Relaxed structures from a DFT study of a free-standing 1.24 nm thick (111) film of NiSi2 (Fm-3m); 12 atomic layers, both faces Si-terminated and cut 0.78 Å above the next Ni layer, with 8 O atoms/nm² adsorbed in an ordered layer on the top face

They can include metastable forms, forms that only their symmetry keeps from distorting, and reference structures, such as a clean host or a free molecule. Many lattices were held, and may come from another functional.

A film (4 Ni, 1 O and 8 Si atoms), relaxed in PBEsol:
13
Lattice="3.8064 0 0 1.9032 3.2965 0 0 0 25.9" pbc="T T F"
Si 3.808 2.147 7.573
Ni 1.905 1.048 8.278
Si 1.904 3.246 9
Si 1.902 1.051 10.577
Ni 1.902 3.251 11.354
Si 3.805 2.149 12.156
Si 1.898 3.231 13.693
Ni 3.8 2.132 14.489
Si 1.897 1.033 15.307
Si 3.801 2.109 16.803
Ni 1.898 0.931 17.635
Si 1.898 3.209 18.421
O 1.893 1.939 19.408

A film (4 Ni, 1 O and 8 Si atoms), relaxed in PBEsol:
13
Lattice="3.8064 0 0 1.9032 3.2965 0 0 0 25.9" pbc="T T F"
Si 3.819 2.201 7.63
Ni 1.916 1.102 8.337
Si 0.013 0.003 9.049
Si 1.915 1.104 10.626
Ni 0.012 0.005 11.412
Si 3.817 2.202 12.177
Si 3.803 0.001 13.741
Ni 3.801 2.198 14.517
Si 1.898 1.099 15.244
Si 3.792 2.184 16.898
Ni 1.888 1.085 17.477
Si 5.697 3.281 18.306
O 3.746 0.022 19.858

A film (4 Ni, 1 O and 8 Si atoms), relaxed in PBEsol:
13
Lattice="3.8064 0 0 1.9032 3.2965 0 0 0 25.9" pbc="T T F"
Si 3.826 2.091 7.53
Ni 1.923 0.992 8.235
Si 1.922 3.19 8.957
Si 1.901 0.98 10.533
Ni 1.897 3.175 11.311
Si 3.803 2.077 12.114
Si 1.91 3.182 13.651
Ni 3.813 2.083 14.447
Si 1.909 0.984 15.265
Si 3.835 2.096 16.762
Ni 2.001 1.037 17.594
Si 1.93 3.194 18.38
O 1.128 0.533 19.367

A film (4 Ni, 1 O and 8 Si atoms), relaxed in r2SCAN:
13
Lattice="3.8064 0 0 1.9032 3.2965 0 0 0 25.9" pbc="T T F"
Si 3.819 2.087 7.55
Ni 1.917 0.989 8.258
Si 1.917 3.187 8.959
Si 1.904 0.981 10.543
Ni 1.902 3.178 11.325
Si 3.805 2.079 12.118
Si 1.916 3.186 13.655
Ni 3.819 2.087 14.448
Si 1.916 0.988 15.258
Si 3.839 2.098 16.764
Ni 1.999 1.036 17.578
Si 1.941 3.2 18.34
O 1.105 0.52 19.351
